Relaxed crystal structures

Ca5Mg4V6O24 (I4122), relaxed in HSE06:
{"group": "I4_122", "cell": {"a": 12.4, "c": 12.467}, "sites": [["Ca", "4b", 0, 0, 0.5], ["Ca", "8f", 0.8813, 0.25, 0.125], ["Ca", "8f", 0.3764, 0.25, 0.125], ["Mg", "16g", -0.0007, 0.7548, 0.8757], ["V", "8f", 0.6281, 0.25, 0.125], ["V", "8f", 0.1273, 0.25, 0.125], ["V", "8c", 0, 0, 0.2515], ["O", "16g", 0.9583, 0.7922, 0.0302], ["O", "16g", 0.1565, 0.7156, 0.9248], ["O", "16g", 0.0553, 0.9036, 0.8256], ["O", "16g", 0.0414, 0.6987, 0.7181], ["O", "16g", 0.8454, 0.7847, 0.8241], ["O", "16g", 0.948, 0.5936, 0.9091]]}

Ca5Ni4V6O24 (I4122), relaxed in HSE06:
{"group": "I4_122", "cell": {"a": 12.372, "c": 12.351}, "sites": [["Ca", "4b", 0, 0, 0.5], ["Ca", "8f", 0.8813, 0.25, 0.125], ["Ca", "8f", 0.3764, 0.25, 0.125], ["Ni", "16g", 0.9996, 0.7524, 0.8753], ["V", "8f", 0.6278, 0.25, 0.125], ["V", "8f", 0.1275, 0.25, 0.125], ["V", "8c", 0, 0, 0.2489], ["O", "16g", 0.9581, 0.7918, 0.0289], ["O", "16g", 0.156, 0.7151, 0.9254], ["O", "16g", 0.0541, 0.9021, 0.8284], ["O", "16g", 0.0409, 0.6983, 0.719], ["O", "16g", 0.8461, 0.784, 0.8243], ["O", "16g", 0.9486, 0.5942, 0.9107]]}

Ca5Al6V4O24 (I4122), relaxed in HSE06:
{"group": "I4_122", "cell": {"a": 12.205, "c": 11.952}, "sites": [["Ca", "4b", 0, 0, 0.5], ["Ca", "8f", 0.8711, 0.25, 0.125], ["Ca", "8f", 0.3799, 0.25, 0.125], ["Al", "16g", 0.0101, 0.7461, 0.8721], ["Al", "8f", 0.6244, 0.25, 0.125], ["V", "8f", 0.1264, 0.25, 0.125], ["V", "8c", 0, 0, 0.2417], ["O", "16g", 0.9598, 0.7868, 0.0224], ["O", "16g", 0.1477, 0.7168, 0.9224], ["O", "16g", 0.0454, 0.8966, 0.8388], ["O", "16g", 0.0292, 0.701, 0.7274], ["O", "16g", 0.8514, 0.7842, 0.8321], ["O", "16g", 0.9548, 0.5993, 0.9165]]}

Ca5Ga6V4O24 (I4122), relaxed in HSE06:
{"group": "I4_122", "cell": {"a": 12.416, "c": 12.166}, "sites": [["Ca", "4b", 0, 0, 0.5], ["Ca", "8f", 0.8734, 0.25, 0.125], ["Ca", "8f", 0.3784, 0.25, 0.125], ["Ga", "16g", 0.009, 0.7477, 0.8723], ["Ga", "8f", 0.6244, 0.25, 0.125], ["V", "8f", 0.1271, 0.25, 0.125], ["V", "8c", 0, 0, 0.2434], ["O", "16g", 0.9576, 0.7882, 0.0249], ["O", "16g", 0.1486, 0.7214, 0.9268], ["O", "16g", 0.0486, 0.8997, 0.8356], ["O", "16g", 0.0251, 0.6962, 0.7265], ["O", "16g", 0.8484, 0.7847, 0.8307], ["O", "16g", 0.9519, 0.5961, 0.9175]]}

Ca4Mg5V6O24 (I4122), relaxed in HSE06:
{"group": "I4_122", "cell": {"a": 12.409, "c": 12.281}, "sites": [["Mg", "4b", 0, 0, 0.5], ["Ca", "8f", 0.8815, 0.25, 0.125], ["Ca", "8f", 0.3775, 0.25, 0.125], ["Mg", "16g", 1.0004, 0.7542, 0.8719], ["V", "8f", 0.6306, 0.25, 0.125], ["V", "8f", 0.1264, 0.25, 0.125], ["V", "8c", 0, 0, 0.263], ["O", "16g", 0.9591, 0.7917, 0.0284], ["O", "16g", 0.1563, 0.7188, 0.9252], ["O", "16g", 0.0537, 0.9042, 0.8162], ["O", "16g", 0.0439, 0.6969, 0.7174], ["O", "16g", 0.8455, 0.7868, 0.8223], ["O", "16g", 0.9492, 0.5924, 0.8934]]}

Ca5Al6V4O24 (I4122), relaxed in r2SCAN:
{"group": "I4_122", "cell": {"a": 12.202, "c": 11.948}, "sites": [["Ca", "4b", 0, 0, 0.5], ["Ca", "8f", 0.8711, 0.25, 0.125], ["Ca", "8f", 0.3798, 0.25, 0.125], ["Al", "16g", 0.01, 0.7459, 0.8722], ["Al", "8f", 0.6242, 0.25, 0.125], ["V", "8f", 0.1264, 0.25, 0.125], ["V", "8c", 0, 0, 0.2412], ["O", "16g", 0.9605, 0.7878, 0.0219], ["O", "16g", 0.1477, 0.7163, 0.9229], ["O", "16g", 0.0465, 0.8961, 0.8398], ["O", "16g", 0.0294, 0.7005, 0.7274], ["O", "16g", 0.8521, 0.7837, 0.8313], ["O", "16g", 0.9538, 0.5998, 0.9164]]}

Ca5Al6V4O24 (I4122), relaxed in HSE06:
{"group": "I4_122", "cell": {"a": 12.077, "c": 12.237}, "sites": [["Ca", "4b", 0, 0, 0.5], ["Ca", "8f", 0.8801, 0.25, 0.125], ["Ca", "8f", 0.3781, 0.25, 0.125], ["Al", "16g", -0.0002, 0.753, 0.8757], ["V", "8f", 0.6274, 0.25, 0.125], ["V", "8f", 0.1265, 0.25, 0.125], ["Al", "8c", 0, 0, 0.2465], ["O", "16g", 0.9586, 0.7902, 0.0251], ["O", "16g", 0.152, 0.7167, 0.9229], ["O", "16g", 0.0481, 0.8878, 0.8334], ["O", "16g", 0.0404, 0.7001, 0.7216], ["O", "16g", 0.8497, 0.7833, 0.8272], ["O", "16g", 0.957, 0.6069, 0.9048]]}

Ca5Al6V4O24 (C2), relaxed in HSE06:
{"group": "C2", "cell": {"a": 11.485, "b": 13.694, "c": 6.762, "beta": 114.27}, "sites": [["Ca", "2a", 0, 0.99, 0], ["Ca", "4c", 0.5067, 0.0413, 0.7476], ["Ca", "2a", 0, 0.3094, 0], ["Ca", "2b", 0, 0.7791, 0.5], ["Al", "4c", 0.2956, 0.6863, 0.1414], ["Al", "4c", 0.7141, 0.395, 0.3833], ["Al", "2a", 0, 0.76, 0], ["Al", "2b", 0, 0.3238, 0.5], ["V", "4c", 0.2258, 0.9493, 0.8595], ["V", "4c", 0.7757, 0.1383, 0.6262], ["O", "4c", 0.4318, 0.7629, 0.2509], ["O", "4c", 0.5598, 0.3377, 0.231], ["O", "4c", 0.123, 0.6836, 0.9905], ["O", "4c", 0.8832, 0.4068, 0.5125], ["O", "4c", 0.3338, 0.6941, 0.8706], ["O", "4c", 0.6803, 0.3759, 0.6342], ["O", "4c", 0.119, 0.4691, 0.0714], ["O", "4c", 0.8814, 0.6242, 0.4412], ["O", "4c", 0.21, 0.9001, 0.0732], ["O", "4c", 0.7847, 0.201, 0.4195], ["O", "4c", 0.352, 0.5589, 0.1765], ["O", "4c", 0.6593, 0.5231, 0.3426]]}

Ca5Al4Ge4V2O24 (C2), no spin, relaxed in HSE06:
{"group": "C2", "cell": {"a": 12.116, "b": 12.523, "c": 6.588, "beta": 110.51}, "sites": [["Ca", "2a", 0, 0.99, 0], ["Ca", "4c", 0.5049, -0.0041, 0.7475], ["Ca", "2a", 0, 0.2648, 0], ["Ca", "2b", 0, 0.743, 0.5], ["Al", "4c", 0.2874, 0.6528, 0.1226], ["Al", "4c", 0.7225, 0.3333, 0.3727], ["V", "2a", 0, 0.7183, 0], ["V", "2b", 0, 0.2666, 0.5], ["Ge", "4c", 0.2416, 0.8893, 0.869], ["Ge", "4c", 0.7598, 0.1002, 0.6215], ["O", "4c", 0.453, 0.6924, 0.2719], ["O", "4c", 0.5512, 0.3002, 0.2179], ["O", "4c", 0.1082, 0.6364, 0.9851], ["O", "4c", 0.893, 0.3543, 0.5042], ["O", "4c", 0.331, 0.6622, 0.8738], ["O", "4c", 0.6847, 0.3212, 0.6225], ["O", "4c", 0.1105, 0.4162, 0.0694], ["O", "4c", 0.8904, 0.585, 0.4458], ["O", "4c", 0.2389, 0.8072, 0.0925], ["O", "4c", 0.7691, 0.1766, 0.3974], ["O", "4c", 0.3328, 0.5094, 0.1387], ["O", "4c", 0.6743, 0.4738, 0.328]]}

Ca5Mg4V6O24 (Fddd), relaxed in HSE06:
{"group": "Fddd", "origin": 2, "cell": {"a": 17.772, "b": 17.339, "c": 12.421}, "sites": [["Ca", "8b", 0.125, 0.125, 0.625], ["Ca", "32h", 0.0631, 0.9425, 0.2483], ["Mg", "16c", 0, 0, 0], ["Mg", "16d", 0.5, 0.5, 0.5], ["V", "16g", 0.125, 0.125, 0.3718], ["V", "32h", 0.1845, 0.8126, 0.2481], ["O", "32h", -0.0022, 0.0434, 0.1572], ["O", "32h", 0.0596, 0.9044, 0.0534], ["O", "32h", 0.1043, 0.0488, 0.9567], ["O", "32h", 0.9544, 0.9925, 0.3454], ["O", "32h", 0.0944, 0.9384, 0.4521], ["O", "32h", 0.947, 0.8963, 0.5392]]}

Ca5Mg4V6O24 (C2), relaxed in HSE06:
{"group": "C2", "cell": {"a": 12.295, "b": 13.066, "c": 6.839, "beta": 112.58}, "sites": [["Ca", "2a", 0, 0.99, 0], ["Ca", "4c", 0.4991, 0.0213, 0.747], ["Ca", "2a", 0, 0.2859, 0], ["Ca", "2b", 0, 0.7655, 0.5], ["Mg", "4c", 0.2867, 0.6739, 0.1284], ["Mg", "4c", 0.7229, 0.3557, 0.3839], ["V", "2a", 0, 0.7383, 0], ["V", "2b", 0, 0.301, 0.5], ["V", "4c", 0.2358, 0.9117, 0.881], ["V", "4c", 0.7656, 0.123, 0.6289], ["O", "4c", 0.4518, 0.7314, 0.2756], ["O", "4c", 0.5454, 0.3168, 0.2156], ["O", "4c", 0.1028, 0.656, 0.9858], ["O", "4c", 0.8982, 0.3849, 0.5199], ["O", "4c", 0.333, 0.6844, 0.8624], ["O", "4c", 0.6774, 0.3506, 0.6447], ["O", "4c", 0.1177, 0.4386, 0.0606], ["O", "4c", 0.8829, 0.6062, 0.4291], ["O", "4c", 0.2289, 0.8377, 0.0795], ["O", "4c", 0.7719, 0.1914, 0.4211], ["O", "4c", 0.3394, 0.5206, 0.1254], ["O", "4c", 0.6682, 0.5076, 0.3358]]}
